Relaxed structures from a DFT study of N on C's site next to a vacancy of Si in SiC (P63mc)

They can include metastable forms and reference structures, such as a clean host or a free molecule. Learned potentials proposed many of the starting structures, and made any amorphous part.

A periodic cell (C199NSi199, net moment 1 μB), relaxed in HSE06:
399
Lattice="15.3642 0 0 -7.6821 13.3058 0 0 0 20.1129" pbc="T T T"
Si 6.146 0 -0.001
Si 9.218 0 -0.001
Si 7.682 2.661 -0.002
Si 6.146 5.323 -0.001
Si 9.218 5.323 -0.001
Si -4.61 7.984 -0.001
Si 4.609 7.984 -0.001
Si 7.682 7.984 -0.001
Si -6.146 10.645 -0.001
Si -3.073 10.645 -0.001
Si 0 10.645 -0.001
Si 3.073 10.645 -0.001
Si 6.145 10.645 -0.001
C 0 -0.001 1.882
C 6.146 0 1.885
C 9.218 0 1.885
C 1.538 2.661 1.879
C 4.612 2.662 1.881
C 7.682 2.661 1.885
C 10.752 2.662 1.88
C 13.826 2.661 1.879
C 0 5.323 1.878
C 3.075 5.323 1.881
C 6.146 5.323 1.885
C 9.218 5.323 1.885
C 12.289 5.323 1.881
C -4.61 7.984 1.885
C -1.539 7.985 1.881
C 1.538 7.985 1.881
C 4.609 7.984 1.885
C 7.682 7.984 1.885
C -6.146 10.645 1.885
C -3.073 10.645 1.885
C 0 10.644 1.885
C 3.073 10.645 1.885
C 6.145 10.645 1.885
C -4.609 13.304 1.881
C 4.609 13.304 1.881
Si 0 1.774 2.505
Si 3.077 1.772 2.504
Si 6.146 1.774 2.514
Si 9.218 1.774 2.514
Si 12.287 1.772 2.504
Si -1.539 4.436 2.503
Si 1.538 4.436 2.503
Si 4.61 4.435 2.512
Si 7.682 4.435 2.514
Si 10.754 4.435 2.512
Si -3.073 7.097 2.512
Si 0 7.1 2.503
Si 3.073 7.097 2.512
Si 6.146 7.097 2.514
Si 9.218 7.097 2.514
Si -4.61 9.758 2.514
Si -1.537 9.757 2.514
Si 1.536 9.757 2.514
Si 4.609 9.758 2.514
Si 7.682 9.758 2.514
Si -6.146 12.419 2.513
Si -3.073 12.419 2.514
Si 0 12.419 2.514
Si 3.073 12.419 2.514
Si 6.145 12.419 2.513
C 0 1.775 4.396
C 3.081 1.771 4.39
C 6.146 1.774 4.406
C 9.218 1.774 4.406
C 12.283 1.771 4.39
C -1.539 4.437 4.391
C 1.539 4.437 4.391
C 4.609 4.435 4.405
C 7.682 4.436 4.406
C 10.755 4.435 4.405
C -3.074 7.096 4.405
C 0 7.103 4.391
C 3.073 7.096 4.405
C 6.146 7.097 4.406
C 9.218 7.097 4.406
C -4.61 9.758 4.406
C -1.537 9.756 4.407
C 1.537 9.756 4.407
C 4.61 9.758 4.406
C 7.682 9.758 4.406
C -6.147 12.42 4.406
C -3.074 12.418 4.406
C 0 12.418 4.407
C 3.073 12.418 4.406
C 6.146 12.42 4.406
Si 0 0.004 5.026
Si 3.072 0.002 5.027
Si 6.145 0 5.028
Si 9.219 0 5.028
Si 12.292 0.002 5.027
Si -1.534 2.666 5.001
Si 1.534 2.666 5.001
Si 4.609 2.661 5.027
Si 7.682 2.661 5.028
Si 10.755 2.661 5.027
Si -3.073 5.322 5.025
Si 0 5.314 4.996
Si 3.072 5.322 5.025
Si 6.146 5.323 5.027
Si 9.218 5.323 5.027
Si -4.61 7.984 5.027
Si -1.536 7.981 5.027
Si 1.536 7.981 5.027
Si 4.609 7.984 5.027
Si 7.682 7.984 5.027
Si -6.146 10.646 5.027
Si -3.073 10.644 5.027
Si 0 10.643 5.028
Si 3.073 10.644 5.027
Si 6.146 10.646 5.027
C 1.707 2.572 6.833
C 13.657 2.572 6.834
C 0 5.496 6.833
C 0 -0.001 6.913
C 6.145 0 6.914
C 9.219 0 6.914
C 4.622 2.664 6.916
C 7.682 2.662 6.914
C 10.742 2.664 6.916
C 3.08 5.325 6.912
C 6.148 5.324 6.914
C 9.216 5.324 6.914
C 12.284 5.325 6.912
C -1.541 7.985 6.916
C 1.541 7.985 6.915
C 4.611 7.984 6.914
C 7.682 7.985 6.914
C 10.752 7.984 6.914
C -6.147 10.645 6.914
C -3.073 10.644 6.914
C 0 10.642 6.915
C 3.073 10.644 6.914
C 6.146 10.645 6.914
C -4.607 13.3 6.916
C 4.607 13.3 6.916
Si 4.608 0.889 7.542
Si 7.682 0.887 7.542
Si 10.756 0.889 7.542
Si 3.081 3.562 7.549
Si 6.151 3.551 7.544
Si 9.213 3.551 7.544
Si 12.283 3.562 7.549
Si 4.613 6.212 7.543
Si 7.682 6.211 7.542
Si 10.751 6.211 7.543
Si -3.076 8.87 7.544
Si 0 8.866 7.542
Si 3.076 8.87 7.544
Si 6.147 8.871 7.542
Si 9.217 8.871 7.542
Si -4.61 11.529 7.544
Si -1.536 11.531 7.542
Si 1.536 11.531 7.542
Si 4.61 11.529 7.544
Si 7.682 11.532 7.543
Si 1.525 0.883 7.551
Si 13.839 0.883 7.551
Si -1.551 6.197 7.55
Si 1.55 6.197 7.55
C 1.518 0.912 9.439
C 4.605 0.89 9.435
C 7.682 0.888 9.434
C 10.759 0.89 9.435
C 13.846 0.912 9.439
C 6.139 3.549 9.436
C 9.225 3.549 9.436
C 3.044 3.552 9.438
C 12.32 3.552 9.438
C -1.525 6.179 9.438
C 1.524 6.179 9.438
C 4.608 6.209 9.436
C 7.682 6.209 9.435
C 10.756 6.208 9.436
C -3.07 8.863 9.436
C 0 8.864 9.435
C 3.069 8.864 9.436
C 6.145 8.871 9.435
C 9.219 8.871 9.435
C -4.613 11.538 9.436
C -1.537 11.531 9.434
C 1.537 11.531 9.434
C 4.613 11.538 9.436
C 7.682 11.535 9.436
N 0 3.547 9.651
Si 0 0.002 10.062
Si 3.065 0.012 10.057
Si 6.144 0.001 10.055
Si 9.22 0.001 10.055
Si 12.299 0.012 10.057
Si -1.496 2.686 10.064
Si 1.495 2.685 10.065
Si 4.596 2.662 10.057
Si 7.682 2.661 10.056
Si 10.768 2.662 10.057
Si -3.073 5.321 10.062
Si 0 5.272 10.065
Si 3.073 5.321 10.062
Si 6.145 5.323 10.057
Si 9.219 5.323 10.057
Si -4.609 7.983 10.057
Si -1.53 7.97 10.056
Si 1.53 7.97 10.056
Si 4.609 7.983 10.057
Si 7.682 7.984 10.056
Si -6.146 10.646 10.057
Si -3.073 10.644 10.056
Si 0 10.642 10.055
Si 3.073 10.644 10.056
Si 6.146 10.646 10.057
C 0 0 11.946
C 3.071 0.001 11.942
C 6.145 0 11.941
C 9.219 0 11.941
C 12.293 0.002 11.942
C 4.607 2.662 11.943
C 7.682 2.661 11.942
C 10.757 2.662 11.943
C -3.073 5.322 11.946
C 3.073 5.322 11.946
C 6.146 5.323 11.943
C 9.219 5.323 11.943
C -4.61 7.983 11.943
C -1.536 7.981 11.942
C 1.536 7.981 11.942
C 4.609 7.983 11.943
C 7.682 7.984 11.942
C -6.146 10.645 11.943
C -3.073 10.644 11.941
C 0 10.643 11.941
C 3.073 10.644 11.941
C 6.146 10.645 11.943
C 1.54 2.659 11.951
C 13.824 2.659 11.951
C 0 5.326 11.951
Si 0 1.775 12.578
Si 3.073 1.774 12.575
Si 6.145 1.774 12.569
Si 9.219 1.775 12.569
Si 12.292 1.774 12.575
Si -1.536 4.435 12.578
Si 1.536 4.435 12.578
Si 4.609 4.435 12.573
Si 7.682 4.435 12.571
Si 10.755 4.435 12.573
Si -3.073 7.096 12.573
Si 0 7.095 12.575
Si 3.073 7.096 12.573
Si 6.146 7.097 12.571
Si 9.218 7.097 12.571
Si -4.61 9.757 12.571
Si -1.537 9.756 12.569
Si 1.536 9.756 12.569
Si 4.609 9.758 12.571
Si 7.682 9.758 12.571
Si -6.146 12.419 12.573
Si -3.074 12.419 12.569
Si 0 12.418 12.569
Si 3.074 12.419 12.569
Si 6.146 12.419 12.573
C 0 1.774 14.468
C 3.074 1.773 14.466
C 6.146 1.774 14.461
C 9.218 1.774 14.461
C 12.29 1.773 14.466
C -1.537 4.436 14.468
C 1.537 4.436 14.468
C 4.61 4.435 14.464
C 7.682 4.435 14.463
C 10.754 4.435 14.464
C -3.073 7.097 14.464
C 0 7.098 14.466
C 3.073 7.097 14.464
C 6.146 7.097 14.463
C 9.218 7.097 14.463
C -4.61 9.758 14.462
C -1.537 9.757 14.461
C 1.536 9.757 14.461
C 4.609 9.758 14.462
C 7.682 9.758 14.463
C -6.146 12.419 14.464
C -3.073 12.419 14.461
C 0 12.419 14.461
C 3.073 12.419 14.461
C 6.145 12.419 14.464
Si 0 -0.001 15.085
Si 3.073 0 15.085
Si 6.146 0 15.082
Si 9.218 0 15.082
Si 12.291 0 15.085
Si -1.538 2.661 15.086
Si 1.537 2.661 15.086
Si 4.61 2.661 15.085
Si 7.682 2.661 15.083
Si 10.754 2.661 15.085
Si -3.074 5.323 15.085
Si 0 5.323 15.086
Si 3.073 5.323 15.085
Si 6.146 5.322 15.084
Si 9.218 5.322 15.084
Si -4.61 7.984 15.084
Si -1.537 7.984 15.084
Si 1.536 7.984 15.085
Si 4.609 7.984 15.084
Si 7.682 7.984 15.084
Si -6.146 10.644 15.084
Si -3.073 10.645 15.083
Si 0 10.645 15.082
Si 3.072 10.645 15.083
Si 6.145 10.645 15.084
C 0 -0.001 16.97
C 3.073 -0.001 16.97
C 6.146 0 16.969
C 9.218 0 16.969
C 12.291 -0.001 16.97
C -1.537 2.661 16.971
C 1.537 2.661 16.971
C 4.61 2.661 16.97
C 7.682 2.661 16.969
C 10.754 2.661 16.97
C -3.074 5.323 16.97
C 0 5.323 16.971
C 3.074 5.323 16.97
C 6.146 5.323 16.97
C 9.218 5.323 16.97
C -4.61 7.984 16.97
C -1.537 7.984 16.97
C 1.537 7.984 16.97
C 4.61 7.984 16.97
C 7.682 7.984 16.97
C -6.146 10.644 16.97
C -3.073 10.645 16.969
C 0 10.645 16.969
C 3.072 10.645 16.969
C 6.146 10.644 16.97
Si 1.536 0.886 17.598
Si 4.61 0.887 17.598
Si 7.682 0.887 17.598
Si 10.754 0.887 17.598
Si 13.827 0.886 17.598
Si 0 3.548 17.598
Si 3.073 3.548 17.598
Si 6.146 3.549 17.598
Si 9.218 3.549 17.598
Si 12.29 3.548 17.598
Si -1.537 6.21 17.598
Si 1.537 6.21 17.598
Si 4.61 6.21 17.598
Si 7.682 6.21 17.599
Si 10.754 6.21 17.598
Si -3.074 8.871 17.598
Si 0 8.871 17.598
Si 3.073 8.871 17.598
Si 6.146 8.871 17.599
Si 9.218 8.871 17.599
Si -4.609 11.531 17.598
Si -1.537 11.532 17.598
Si 1.536 11.532 17.598
Si 4.609 11.531 17.598
Si 7.682 11.531 17.599
C 1.536 0.886 19.489
C 4.609 0.887 19.49
C 7.682 0.887 19.49
C 10.754 0.887 19.489
C 13.827 0.886 19.489
C 0 3.548 19.488
C 3.074 3.549 19.489
C 6.147 3.549 19.489
C 9.217 3.549 19.489
C 12.29 3.549 19.489
C -1.537 6.21 19.488
C 1.537 6.21 19.488
C 4.61 6.21 19.49
C 7.682 6.21 19.491
C 10.754 6.21 19.49
C -3.074 8.871 19.489
C 0 8.871 19.489
C 3.074 8.871 19.489
C 6.146 8.871 19.491
C 9.218 8.871 19.491
C -4.609 11.531 19.489
C -1.537 11.532 19.49
C 1.536 11.532 19.49
C 4.609 11.531 19.489
C 7.682 11.531 19.49
Si 0 -0.001 20.11
Si 3.073 -0.001 20.109
Si 12.291 -0.001 20.109
Si -1.537 2.661 20.107
Si 1.537 2.661 20.107
Si 4.61 2.662 20.109
Si 10.753 2.662 20.109
Si -3.074 5.323 20.109
Si 0 5.323 20.107
Si 3.074 5.323 20.109
Si -1.538 7.984 20.109
Si 1.537 7.984 20.109

A periodic cell (C199NSi199, charge -1, net moment 2 μB), relaxed in HSE06:
399
Lattice="15.3642 0 0 -7.6821 13.3058 0 0 0 20.1129" pbc="T T T"
Si -0.001 0.001 -0.001
Si 3.072 0.001 -0.002
Si 6.145 0 -0.001
Si 9.218 0 -0.001
Si 12.292 0.001 0
Si -1.537 2.661 -0.001
Si 1.535 2.662 -0.002
Si 4.608 2.662 -0.001
Si 7.682 2.662 -0.001
Si 10.756 2.661 0
Si -3.072 5.321 -0.001
Si 0 5.321 -0.002
Si 3.072 5.322 -0.001
Si 6.145 5.322 -0.001
Si 9.218 5.322 0
Si -4.609 7.983 -0.002
Si -1.536 7.983 -0.002
Si 1.536 7.983 -0.001
Si 4.609 7.984 -0.001
Si 7.682 7.984 -0.001
Si -6.146 10.645 -0.002
Si 0 10.644 -0.001
Si 3.073 10.644 -0.001
Si 6.145 10.645 0
C 0 0.002 1.886
C 3.073 0.001 1.884
C 6.146 0 1.885
C 9.218 0 1.884
C 12.292 0.003 1.887
C -1.535 2.663 1.885
C 1.537 2.662 1.885
C 4.61 2.662 1.885
C 7.683 2.662 1.885
C 10.757 2.661 1.887
C -3.071 5.322 1.886
C 0.001 5.323 1.885
C 3.074 5.323 1.885
C 6.147 5.323 1.885
C 9.219 5.323 1.886
C -4.609 7.984 1.885
C -1.536 7.984 1.884
C 1.537 7.984 1.885
C 4.61 7.985 1.885
C 7.683 7.984 1.886
C -6.145 10.645 1.885
C -3.073 10.645 1.884
C 0 10.645 1.885
C 3.073 10.645 1.885
C 6.146 10.646 1.886
Si 0 1.777 2.519
Si 3.073 1.775 2.516
Si 6.147 1.775 2.515
Si 9.22 1.774 2.515
Si 12.296 1.777 2.522
Si -1.535 4.435 2.519
Si 1.537 4.436 2.516
Si 4.61 4.436 2.515
Si 7.684 4.436 2.516
Si 10.756 4.435 2.517
Si -3.072 7.097 2.514
Si 0.001 7.096 2.516
Si 3.074 7.097 2.515
Si 6.147 7.097 2.515
Si 9.22 7.097 2.516
Si -4.609 9.758 2.515
Si -1.536 9.758 2.515
Si 1.537 9.759 2.515
Si 4.61 9.759 2.516
Si 7.682 9.759 2.516
Si -6.145 12.42 2.514
Si -3.073 12.419 2.515
Si 0 12.419 2.515
Si 3.074 12.42 2.515
Si 6.146 12.42 2.517
C 0.003 1.778 4.41
C 3.074 1.776 4.407
C 6.148 1.775 4.405
C 9.221 1.774 4.404
C 12.301 1.78 4.415
C -1.532 4.436 4.41
C 1.54 4.437 4.407
C 4.612 4.437 4.406
C 7.685 4.436 4.407
C 10.757 4.436 4.406
C -3.071 7.098 4.404
C 0.002 7.097 4.407
C 3.075 7.099 4.406
C 6.147 7.098 4.407
C 9.22 7.097 4.407
C -4.609 9.758 4.406
C -1.536 9.758 4.406
C 1.538 9.76 4.405
C 4.611 9.76 4.407
C 7.683 9.759 4.407
C -6.144 12.42 4.404
C -3.072 12.419 4.406
C 0.001 12.419 4.406
C 3.074 12.421 4.404
C 6.147 12.421 4.406
Si 0.002 0.002 5.03
Si 3.073 0.001 5.029
Si 6.147 0.001 5.029
Si 9.22 0.001 5.03
Si 12.292 0.004 5.033
Si 1.538 2.664 5.034
Si 4.612 2.662 5.029
Si 7.686 2.661 5.03
Si 10.758 2.661 5.033
Si -3.07 5.323 5.03
Si 0.003 5.323 5.034
Si 3.076 5.324 5.03
Si 6.149 5.323 5.03
Si 9.223 5.322 5.032
Si -4.607 7.983 5.03
Si -1.535 7.983 5.029
Si 1.538 7.986 5.029
Si 4.611 7.986 5.03
Si 7.684 7.985 5.03
Si -6.145 10.647 5.03
Si -3.073 10.645 5.029
Si 0.001 10.646 5.029
Si 3.074 10.648 5.03
Si 6.147 10.649 5.032
Si -1.525 2.668 5.054
C 0.003 0.005 6.907
C 3.073 0.002 6.914
C 6.146 0 6.913
C 9.218 0 6.914
C 12.29 0.006 6.908
C 1.543 2.666 6.918
C 4.615 2.663 6.912
C 7.686 2.661 6.914
C 10.759 2.657 6.908
C -3.068 5.323 6.907
C 0.007 5.326 6.918
C 3.078 5.326 6.914
C 6.15 5.324 6.914
C 9.224 5.321 6.917
C -4.607 7.983 6.913
C -1.535 7.983 6.914
C 1.54 7.988 6.912
C 4.613 7.987 6.914
C 7.685 7.985 6.915
C -6.145 10.647 6.913
C -3.073 10.645 6.914
C 0 10.645 6.913
C 3.075 10.649 6.914
C 6.147 10.65 6.917
C -1.511 2.676 6.956
Si 1.531 0.891 7.54
Si 4.61 0.889 7.543
Si 7.683 0.887 7.544
Si 10.758 0.889 7.547
Si 6.151 3.549 7.544
Si 3.081 3.551 7.547
Si -1.535 6.203 7.54
Si 1.543 6.216 7.547
Si 4.615 6.213 7.544
Si 7.689 6.21 7.545
Si 10.764 6.206 7.549
Si -3.072 8.869 7.543
Si 0.002 8.87 7.543
Si 3.076 8.876 7.544
Si 6.149 8.876 7.545
Si 9.222 8.873 7.544
Si -4.61 11.534 7.543
Si -1.537 11.532 7.543
Si 1.537 11.533 7.544
Si 7.683 11.542 7.549
Si 13.828 0.894 7.566
Si 9.228 3.544 7.551
Si 12.297 3.545 7.566
Si 0.03 3.566 7.585
Si 4.61 11.542 7.551
N 0.24 3.687 9.327
C 13.816 0.725 9.391
C 1.522 0.918 9.428
C 4.608 0.889 9.434
C 7.676 0.884 9.436
C 10.743 0.88 9.437
C 6.148 3.55 9.434
C 9.204 3.541 9.44
C 3.097 3.552 9.436
C 12.144 3.619 9.391
C -1.517 6.181 9.428
C 1.551 6.229 9.436
C 4.618 6.215 9.434
C 7.688 6.211 9.436
C 10.759 6.219 9.438
C -3.067 8.865 9.434
C 0.001 8.869 9.434
C 3.075 8.872 9.434
C 6.15 8.875 9.436
C 9.222 8.873 9.435
C -4.611 11.539 9.434
C -1.539 11.531 9.434
C 1.531 11.528 9.436
C 4.595 11.523 9.44
C 7.693 11.531 9.438
Si 1.524 2.702 10.022
Si 0.029 5.292 10.022
Si -0.01 0.02 10.066
Si 3.061 0.016 10.052
Si 6.141 -0.001 10.055
Si 12.285 0.009 10.067
Si 4.616 2.664 10.055
Si 7.678 2.659 10.057
Si 10.759 2.651 10.067
Si -3.061 5.304 10.066
Si 3.082 5.328 10.052
Si 6.152 5.324 10.055
Si 9.227 5.317 10.054
Si -4.608 7.984 10.057
Si -1.529 7.966 10.052
Si 1.542 7.988 10.055
Si 4.613 7.988 10.055
Si 7.685 7.986 10.055
Si -6.145 10.646 10.057
Si -3.074 10.644 10.054
Si -0.003 10.642 10.055
Si 3.069 10.643 10.057
Si 6.145 10.655 10.054
Si 1.532 13.304 10.057
C 3.067 0.003 11.938
C 1.519 2.673 11.91
C 4.606 2.661 11.941
C 7.675 2.658 11.945
C 10.741 2.655 11.95
C -3.076 5.325 11.946
C 0.001 5.302 11.91
C 3.074 5.323 11.94
C 6.146 5.322 11.942
C 9.219 5.32 11.943
C -4.61 7.984 11.944
C -1.537 7.977 11.938
C 1.535 7.981 11.941
C 4.609 7.984 11.942
C 7.682 7.984 11.942
C -6.145 10.644 11.944
C -3.075 10.643 11.941
C -0.004 10.641 11.942
C 3.066 10.64 11.945
C 6.144 10.646 11.943
C -7.681 13.302 11.946
C -1.542 13.304 11.942
C 1.529 13.302 11.945
C 4.596 13.298 11.95
C 13.808 2.65 12.071
Si -0.025 1.781 12.541
Si -1.543 4.41 12.541
Si 3.058 1.781 12.553
Si 6.14 1.773 12.571
Si 9.214 1.772 12.572
Si 12.292 1.775 12.557
Si 1.531 4.432 12.56
Si 4.608 4.436 12.567
Si 7.683 4.433 12.569
Si 10.757 4.428 12.568
Si -3.075 7.09 12.569
Si -0.002 7.08 12.553
Si 3.072 7.096 12.567
Si 6.146 7.097 12.568
Si 9.219 7.094 12.569
Si -4.612 9.756 12.57
Si -1.539 9.752 12.567
Si 1.532 9.754 12.571
Si 4.607 9.76 12.569
Si 7.68 9.76 12.569
Si -6.152 12.421 12.569
Si -3.079 12.42 12.567
Si -0.005 12.416 12.57
Si 3.068 12.416 12.572
Si 6.14 12.425 12.568
C 0.008 1.769 14.46
C 3.067 1.777 14.451
C 6.141 1.773 14.464
C 9.21 1.771 14.466
C 12.274 1.764 14.472
C -1.538 4.445 14.46
C 1.534 4.434 14.456
C 4.608 4.435 14.461
C 7.68 4.434 14.463
C 10.753 4.432 14.464
C -3.076 7.097 14.462
C -0.001 7.09 14.451
C 3.072 7.096 14.461
C 6.145 7.096 14.462
C 9.217 7.095 14.463
C -4.611 9.757 14.463
C -1.539 9.755 14.46
C 1.533 9.755 14.464
C 4.607 9.757 14.463
C 7.68 9.757 14.463
C -6.147 12.416 14.462
C -3.077 12.418 14.46
C -0.005 12.416 14.463
C 3.066 12.414 14.466
C 6.142 12.419 14.464
Si -0.001 0.003 15.079
Si 3.068 0.002 15.077
Si 6.142 -0.001 15.082
Si 12.285 0 15.084
Si 1.53 2.658 15.078
Si 4.603 2.66 15.078
Si 7.679 2.659 15.083
Si 10.752 2.656 15.084
Si 13.823 2.659 15.056
Si -3.071 5.32 15.079
Si -0.006 5.319 15.078
Si 3.069 5.32 15.079
Si 6.145 5.321 15.081
Si 9.219 5.32 15.082
Si -1.538 7.979 15.077
Si 1.533 7.979 15.078
Si 4.608 7.983 15.081
Si 7.681 7.983 15.082
Si 10.754 7.982 15.082
Si -3.075 10.644 15.081
Si -0.003 10.642 15.082
Si 3.069 10.643 15.083
Si 6.143 10.647 15.082
Si 9.217 10.645 15.082
Si 1.532 13.304 15.084
C 3.071 0.001 16.967
C 6.143 -0.001 16.97
C 9.216 -0.001 16.972
C 15.362 -0.001 16.97
C 1.536 2.662 16.968
C 4.606 2.661 16.967
C 7.679 2.661 16.971
C 10.75 2.661 16.973
C 13.826 2.66 16.96
C 0 5.322 16.968
C 3.071 5.322 16.968
C 6.144 5.322 16.969
C 9.217 5.322 16.971
C 12.289 5.322 16.97
C -1.537 7.982 16.967
C 1.534 7.981 16.967
C 4.608 7.983 16.969
C 7.681 7.983 16.97
C 10.753 7.983 16.97
C -3.074 10.644 16.969
C -0.002 10.643 16.97
C 3.071 10.643 16.971
C 6.144 10.644 16.971
C 9.217 10.644 16.97
C 4.607 13.302 16.973
Si 1.533 0.888 17.595
Si 4.607 0.887 17.596
Si 7.68 0.887 17.598
Si 10.754 0.887 17.599
Si 13.826 0.889 17.594
Si -0.004 3.546 17.592
Si 3.07 3.548 17.596
Si 6.143 3.548 17.597
Si 9.217 3.548 17.6
Si 12.292 3.546 17.594
Si -1.537 6.207 17.595
Si 1.534 6.207 17.596
Si 4.607 6.209 17.597
Si 7.681 6.209 17.598
Si 10.755 6.208 17.598
Si -3.073 8.869 17.596
Si -0.001 8.869 17.596
Si 3.071 8.869 17.597
Si 6.145 8.871 17.598
Si 9.218 8.87 17.598
Si -4.611 11.532 17.596
Si -1.538 11.531 17.597
Si 1.535 11.531 17.598
Si 4.608 11.531 17.6
Si 7.68 11.533 17.598
C 1.536 0.888 19.49
C 4.608 0.888 19.49
C 7.681 0.887 19.491
C 10.754 0.887 19.492
C 13.827 0.888 19.489
C -0.001 3.548 19.488
C 3.072 3.549 19.49
C 6.144 3.548 19.49
C 9.218 3.548 19.493
C 12.291 3.548 19.489
C -1.537 6.209 19.49
C 1.536 6.209 19.49
C 4.609 6.209 19.49
C 7.682 6.21 19.491
C 10.755 6.209 19.491
C -3.073 8.87 19.489
C 0 8.87 19.49
C 3.072 8.87 19.49
C 6.145 8.871 19.491
C 9.218 8.871 19.49
C -4.61 11.532 19.489
C -1.537 11.532 19.49
C 1.536 11.531 19.491
C 4.609 11.531 19.493
C 7.681 11.532 19.491
Si -3.073 10.645 20.111
